Relaxed structures: amorphous Zn38Ge30W20In12 oxide

A learned potential made each cell by melting and quenching, and DFT then relaxed it at 0 K.

A cell of the glass, with its volume free (Ge11In4O63W7Zn14), relaxed in r2SCAN+rVV10:
99
Lattice="10.9287 0 0 0 10.9287 0 0 0 10.9287" pbc="T T T"
O 0.307 9.614 0.047
W 10.804 0.518 0.108
O 3.85 8.736 0.198
O 3.84 2.617 0.251
O 10.359 7.196 0.255
O 7.534 3.641 0.409
O 9.166 0.84 0.493
Zn 5.165 1.095 0.726
Ge 3.994 4.275 0.739
W 7.523 8.802 0.878
O 6.224 10.039 1.042
O 10.016 4.656 1.449
O 2.551 4.865 1.595
O 6.931 7.26 1.618
O 3.761 0.15 1.724
O 0.869 0.467 1.726
O 5.356 4.489 1.838
Zn 10.789 8.524 1.775
O 1.619 7.398 1.937
Zn 4.499 9.315 1.891
O 8.857 9.347 1.878
Ge 7.018 3.392 2.057
O 6.136 1.891 2.21
Ge 2.367 0.759 2.602
O 8.651 2.492 2.63
W 2.056 6.019 2.964
O 9.779 7.208 3.033
O 2.454 2.382 3.05
O 7.439 4.75 3.138
In 5.79 6.143 3.103
O 5.016 8.239 3.416
In 9.442 5.212 3.467
O 0.693 5.202 3.702
O 0.313 9.169 3.727
O 3.631 5.411 3.906
O 10.576 0.889 4.035
Zn 5.918 1.305 3.985
O 2.561 10.438 3.971
W 9.258 1.964 4.234
Zn 3.328 3.371 4.367
O 2.262 7.349 4.429
Ge 9.593 8.081 4.544
O 5.22 2.979 4.626
O 9.883 3.603 4.798
W 1.677 9.12 4.891
O 7.765 1.247 4.97
Ge 5.053 9.064 5.006
O 8.886 9.519 5.033
O 5.567 10.701 4.988
O 8.475 6.68 5.116
O 5.701 6.18 5.238
O 0.029 7.566 5.629
O 2.095 2.903 5.935
O 3.582 8.709 5.877
Zn 7.49 10.401 5.889
In 3.657 6.402 6.013
Ge 7.042 6.901 6.095
O 6.412 8.569 6.099
O 7.36 3.894 6.245
Zn 0.275 3.439 6.295
Ge 5.714 3.454 6.259
O 1.149 9.872 6.405
O 4.215 4.365 6.657
O 10.217 1.645 6.772
O 1.803 6.03 7.03
Ge 0.107 6.485 7.023
O 10.225 4.935 7.1
O 4.944 2.041 7.195
Ge 3.21 2.736 7.325
Zn 0.898 0.552 7.46
O 7.664 0.243 7.68
O 7.417 6.451 7.725
Zn 8.361 4.505 7.778
O 4.374 6.814 8.044
Ge 9.133 1.119 8.094
O 2.527 1.237 8.153
Zn 5.741 0.562 8.278
O 10.452 7.487 8.349
O 2.725 3.695 8.707
O 4.668 9.918 8.651
O 6.413 4.063 8.804
O 8.635 2.607 8.929
Zn 8.571 7.396 8.934
O 10.387 0.196 8.992
In 2.637 5.71 8.979
Zn 5.782 5.806 9.14
O 2.411 7.843 9.194
W 4.28 8.372 9.441
Zn 0.641 8.376 9.639
O 8.87 5.406 9.664
Zn 2.422 2.227 9.93
Ge 7.102 2.86 9.853
O 5.899 7.665 9.871
O 6.185 1.383 10.001
O 0.872 5.097 10.039
O 8.27 8.755 10.172
O 4.176 5.489 10.428
O 0.634 2.052 10.484
W 10.254 5.474 10.821

A cell of the glass, with its volume free (Ge11In4O62W7Zn13), relaxed in r2SCAN+rVV10:
97
Lattice="10.8005 0 0 0 10.8005 0 0 0 10.8005" pbc="T T T"
O 0.915 5.411 0.312
W 2.767 9.493 0.329
O 4.477 9.567 0.282
O 3.637 4.836 0.427
O 4.902 2.417 0.452
O 9.133 10.327 0.64
O 10.221 7.569 1.044
O 8.135 3.407 1.089
W 0.994 7.014 1.27
O 1.915 3.031 1.509
O 6.358 5.363 1.521
O 2.433 0.178 1.679
In 6.658 1.891 1.723
Ge 4.605 5.525 1.745
Zn 3.486 1.925 1.78
O 1.744 8.69 1.848
O 3.789 7.11 1.923
O 8.106 8.29 2.228
O 6.838 10.633 2.208
W 8.486 9.955 2.349
O 10.599 10.176 2.683
O 0.995 6.173 2.831
O 8.834 1.253 2.946
O 4.862 1.725 3.115
W 1.489 10.304 3.251
O 4.598 4.854 3.378
O 7.208 3.197 3.494
Zn 6.644 5.027 3.527
Ge 3.763 7.848 3.549
O 3.167 9.497 3.737
O 10.065 3.592 3.854
O 5.454 8.032 3.934
O 1.485 0.945 4.272
W 8.775 2.451 4.307
Zn 0.085 5.357 4.254
O 8.701 9.655 4.371
O 2.861 6.801 4.627
O 0.876 8.98 4.641
Ge 5.334 1.83 4.784
O 9.716 6.906 4.79
O 7.183 6.235 4.928
O 6.935 1.161 5.026
Ge 9.966 8.588 4.955
Zn 3.83 5.132 5.156
O 9.522 1.194 5.549
Ge 6.09 7.516 5.464
O 5.285 3.368 5.699
O 4.049 1.118 5.929
O 8.361 3.567 5.91
Zn 2.171 8.035 5.948
Zn 0.609 1.22 6.035
O 2.558 4.028 6.235
O 10.79 5.122 6.177
In 8.669 5.63 6.331
In 7.987 10.599 6.305
O 4.891 6.53 6.399
O 3.768 8.954 6.447
O 6.77 8.787 6.465
O 9.857 9.148 6.659
Zn 3.809 2.85 7.031
Ge 3.491 10.557 6.979
O 1.757 0.102 7.176
Ge 1.064 4.204 7.173
In 6.896 3.035 7.299
O 0.397 2.598 7.4
O 6.873 5.129 7.523
O 1.273 7.392 7.508
O 7.186 1.034 7.779
Ge 10.458 7.977 7.949
O 9.134 6.828 7.995
Ge 5.44 5.976 8.051
Zn 5.801 9.112 8.236
O 4.557 10.569 8.396
O 5.031 2.749 8.507
O 3.924 5.247 8.598
Zn 9.769 2.535 8.717
O 1.205 4.826 8.807
Zn 0.59 10.568 8.777
O 9.667 0.64 8.884
Zn 2.333 6.449 8.931
O 5.939 7.347 8.996
O 8.309 3.676 9.17
O 7.592 9.411 9.172
Zn 5.69 1.026 9.284
O 10.577 8.903 9.37
Zn 7.924 7.538 9.467
O 2.76 2.909 9.676
O 5.959 4.67 9.923
O 2.185 10.561 9.868
Ge 8.382 10.792 9.91
Ge 4.415 3.689 9.982
O 10.788 2.767 10.409
O 7.156 1.122 10.508
O 2.244 7.73 10.485
O 8.492 6.1 10.639
W 1.439 3.673 10.717
W 7.633 4.563 10.654

A cell of the glass, with its volume free (Ge10In4O64W8Zn14), relaxed in r2SCAN+rVV10:
100
Lattice="11.1656 0 0 0 11.1656 0 0 0 11.1656" pbc="T T T"
Zn 8.236 10.683 0.225
Ge 7.748 6.726 0.412
O 4.013 9.06 0.45
O 9.393 5.662 0.595
Ge 1.121 3.395 1.028
O 1.645 5.14 1.008
Ge 3.348 5.551 1.222
O 1.726 10.499 1.209
O 6.274 2.76 1.413
O 8.653 8.09 1.383
In 4.124 2.252 1.469
Zn 5.285 7.926 1.458
Ge 10.309 8.643 1.478
In 2.266 8.523 1.715
O 2.029 2.068 1.786
O 6.749 6.473 1.93
O 7.608 10.985 1.919
O 4.169 4.263 2.057
Zn 10.831 5.64 2.066
O 0.338 7.539 2.095
Zn 6.169 4.576 2.185
O 3.57 6.977 2.223
O 0.06 3.795 2.438
O 10.29 10.136 2.38
Zn 7.434 1.822 2.505
Zn 1.472 0.384 2.739
O 9.275 1.469 2.9
O 5.581 9.224 2.926
O 4.382 0.809 3.045
Zn 7.884 7.607 3.186
Ge 8.839 10.85 3.298
O 9.523 6.118 3.635
O 2.896 9.666 3.587
Zn 10.692 2.441 3.73
W 4.53 10.354 3.77
O 6.747 4.207 3.999
O 8.122 9.317 4.061
O 7.047 0.936 4.335
O 0.755 0.945 4.354
O 6.962 7.005 4.783
O 9.449 0.095 5.057
O 10.562 3.892 5.127
O 0.431 9.255 5.104
Ge 6.535 5.37 5.231
W 9.752 5.431 5.274
Ge 11.152 10.886 5.418
O 5.153 10.418 5.478
In 6.915 8.85 5.772
O 2.534 6.702 6.013
W 7.534 0.969 6.063
O 8.159 5.111 6.201
O 5.123 5.327 6.223
O 10.744 6.507 6.239
Zn 1.002 7.892 6.246
O 4.974 8.002 6.366
O 8.64 2.284 6.545
O 7.66 10.526 6.839
O 6.029 1.474 6.942
W 3.982 6.708 7.047
O 0.3 0.125 7.104
O 2.913 10.197 7.124
In 4.6 0.065 7.499
O 7.619 8.028 7.605
Zn 8.256 3.712 7.691
Ge 1.474 10.408 8.039
O 1.478 3.595 8.052
O 0.686 8.754 8.233
O 3.561 1.769 8.284
O 6.582 4.26 8.324
O 3.824 4.935 8.391
O 3.188 7.568 8.411
O 10.355 1.751 8.608
O 5.525 9.664 8.713
O 5.616 6.793 8.822
W 2.917 3.321 8.928
W 6.889 8.563 9.146
O 9.322 4.15 9.238
O 11.152 6.338 9.407
W 5.607 5.042 9.569
O 1.767 10.912 9.69
Ge 0.56 7.946 9.813
O 8.023 9.814 9.757
O 8.444 6.979 9.852
O 7.855 1.989 9.961
Ge 9.657 5.679 9.985
W 9.668 2.211 10.085
O 4.823 3.465 10.152
Zn 3.762 7.782 10.181
O 2.318 3.145 10.645
Zn 6.127 2.025 10.674
O 6.865 5.192 10.878
O 4.236 5.979 10.923
O 1.883 7.757 10.874
O 10.669 8.999 10.89
O 6.502 7.974 10.971
Zn 3.342 10.755 10.987
Zn 0.386 10.897 11.043
O 9.904 0.645 11.075
O 4.643 0.918 11.142
O 10.904 3.184 11.073

A cell of the glass, with its volume free (Ge11In4O63W7Zn14), relaxed in r2SCAN+rVV10:
99
Lattice="10.9867 0 0 0 10.9867 0 0 0 10.9867" pbc="T T T"
O 6.211 6.648 0.192
W 1.743 9.871 0.195
O 8.912 6.213 0.333
O 5.858 9.383 0.298
O 8.301 10.618 0.444
O 5.63 1.446 0.454
W 5.298 3.168 0.524
O 3.544 3.384 0.453
O 3.463 6.571 0.452
O 7.132 4.133 0.59
O 0.99 5.093 0.629
W 4.837 7.838 0.592
O 0.808 8.031 0.706
O 3.269 9.146 0.772
Zn 10.107 4.776 1
Ge 1.789 6.581 1.011
Ge 7.425 5.799 1.169
Zn 6.559 10.94 1.305
Ge 9.847 10.668 1.476
O 1.004 2.305 1.556
O 0.743 10.299 1.758
O 5.366 3.499 2.339
O 5.012 7.77 2.337
O 9.669 1.235 2.36
O 9.854 3.994 2.746
O 9.491 9.471 2.735
O 1.976 6.882 2.767
Zn 0.412 8.531 2.83
W 10.897 2.546 2.897
O 7.458 6.014 2.866
O 5.755 0.086 3.007
O 1.406 3.897 3.645
Zn 6.781 4.407 3.718
Zn 3.666 7.289 3.789
In 5.054 1.937 3.956
O 3.012 1.326 4.264
O 6.916 2.635 4.29
Zn 1.102 5.763 4.332
O 10.806 7.369 4.329
O 4.019 9.136 4.39
Ge 5.572 9.953 4.361
Zn 8.759 10.187 4.369
O 0.409 1.833 4.531
O 5.374 5.903 4.513
O 7.078 9.048 4.504
O 1.092 9.664 4.699
Ge 2.185 2.828 4.822
O 3.915 3.563 4.918
In 7.078 7.029 5.115
O 2.834 6.193 5.282
O 8.91 0.662 5.485
O 7.819 5.083 5.463
In 2.804 10.544 5.504
O 5.182 0.216 5.589
Ge 4.198 5.167 5.614
Ge 0.219 8.459 5.628
O 10.716 5.141 5.663
Zn 7.84 2.168 5.858
Zn 10.651 0.813 6.184
O 9.853 9.383 6.373
O 1.827 3.245 6.504
W 9.279 4.981 6.633
O 8.678 7.104 6.586
O 5.708 7.812 6.633
O 9.237 3.214 6.797
O 1.499 0.582 6.864
O 1.159 7.815 6.947
O 6.416 2.531 7.207
O 4.79 5.02 7.266
O 3.477 9.426 7.259
Zn 5.382 0.934 7.463
Ge 2.189 2.001 7.729
Ge 8.948 8.506 7.703
W 4.962 8.768 7.934
Ge 5.996 4.005 8.043
O 3.797 1.644 8.134
O 10.376 1.305 8.223
O 9.978 5.522 8.309
O 7.544 4.834 8.39
O 5.919 10.245 8.385
O 8.621 10.258 8.552
Ge 0.878 7.803 8.673
O 7.556 8.007 8.791
O 10.147 8.098 8.964
O 1.518 2.822 9.151
O 1.597 6.397 9.331
In 0.549 4.626 9.448
Zn 8.516 6.411 9.409
O 1.578 9.259 9.44
W 9.371 0.643 9.465
O 4.566 7.916 9.452
O 8.025 1.762 9.709
O 5.479 3.652 9.676
Zn 8.234 3.685 9.881
Zn 7.251 9.506 9.967
O 10.03 3.58 10.455
O 10.625 0.066 10.758
O 2.397 0.47 10.798
Zn 2.057 2.342 10.935

A cell of the glass, with its volume free (Ge11In6O65W7Zn13), relaxed in r2SCAN+rVV10:
102
Lattice="11.1197 0 0 0 11.1197 0 0 0 11.1197" pbc="T T T"
O 10.637 4.339 0.087
O 5.246 0.825 0.166
O 7.358 4.891 0.161
O 2.766 7.777 0.197
O 4.921 9.27 0.206
O 2.603 0.339 0.444
O 4.281 5.713 0.603
Ge 4.716 7.54 0.667
O 8.615 2.437 0.793
O 7.518 10.342 0.761
Zn 0.912 3.066 0.94
O 6.602 7.311 0.959
O 2.769 2.875 1.182
W 8.988 9.373 1.184
O 10.464 10.327 1.17
Ge 3.898 1.371 1.32
O 0.315 7.142 1.498
Zn 1.178 10.945 1.715
Ge 7.185 5.801 1.764
Ge 2.056 7.508 1.839
O 5.103 2.512 2.13
In 4.091 4.288 2.146
O 8.876 5.751 2.099
O 4.089 7.735 2.365
O 1.787 9.177 2.409
O 10.943 3.216 2.524
O 2.264 5.842 2.644
O 4.079 0.269 2.706
O 5.891 5.337 2.789
O 8.851 8.625 2.762
Zn 10.072 6.885 3.024
Zn 3.859 9.565 3.079
O 1.131 0.992 3.288
O 9.594 0.751 3.655
Zn 5.263 1.492 3.793
W 10.8 2.031 3.832
O 6.864 0.257 3.995
Zn 5.322 6.865 3.995
O 5.787 8.832 4.13
O 0.219 7.489 4.24
Zn 0.916 9.262 4.236
O 3.539 4.18 4.267
Ge 2.506 5.614 4.406
O 9.359 3.211 4.61
O 2.862 9.656 4.734
O 6.293 2.821 4.995
O 3.556 6.866 4.974
W 6.727 10.014 5.083
O 6.683 6.177 5.206
Zn 2.078 0.333 5.335
O 1.018 5.089 5.273
O 3.88 1.388 5.372
O 0.602 2.294 5.536
Ge 7.95 2.736 5.496
O 0.342 10.525 5.531
O 8.354 9.515 5.588
Zn 9.677 10.998 5.622
Zn 0.172 6.933 6.006
In 4.519 3.47 6.067
O 8.381 1.248 6.377
In 3.311 8.58 6.387
Ge 0.996 3.738 6.462
O 5.77 10.644 6.514
O 9.627 6.34 6.691
Ge 6.054 6.299 6.782
Ge 4.361 0.567 6.945
O 7.989 3.97 6.851
O 5.339 7.953 6.888
O 1.778 7.216 6.955
O 2.564 3.624 7.134
O 2.973 10.68 7.173
O 4.912 5.1 7.325
O 10.738 4.142 7.563
O 4.882 2.024 7.729
W 9.092 5.081 7.775
O 7.374 6.203 8.047
Zn 8.517 1.485 8.276
O 10.312 0.771 8.473
Zn 5.248 8.628 8.646
Ge 1.991 7.117 8.705
O 3.186 8.423 8.73
Zn 3.427 2.83 8.808
O 1.907 1.686 8.924
O 4.818 10.574 9.108
O 8.732 3.242 9.233
O 0.37 7.309 9.21
O 2.63 5.606 9.344
O 7.307 0.683 9.484
W 0.573 0.742 9.595
O 9.189 5.738 9.566
O 6.958 9.085 9.554
O 5.248 6.88 9.821
O 1.023 10.144 9.836
Ge 4.281 5.35 9.939
O 4.62 3.689 9.962
In 7.436 7.1 10.005
In 3.059 9.805 10.355
W 6.227 10.729 10.364
W 8.872 3.81 10.95
In 10.763 6.491 10.86
O 0.076 1.559 11.103
O 9.158 8.02 11.079
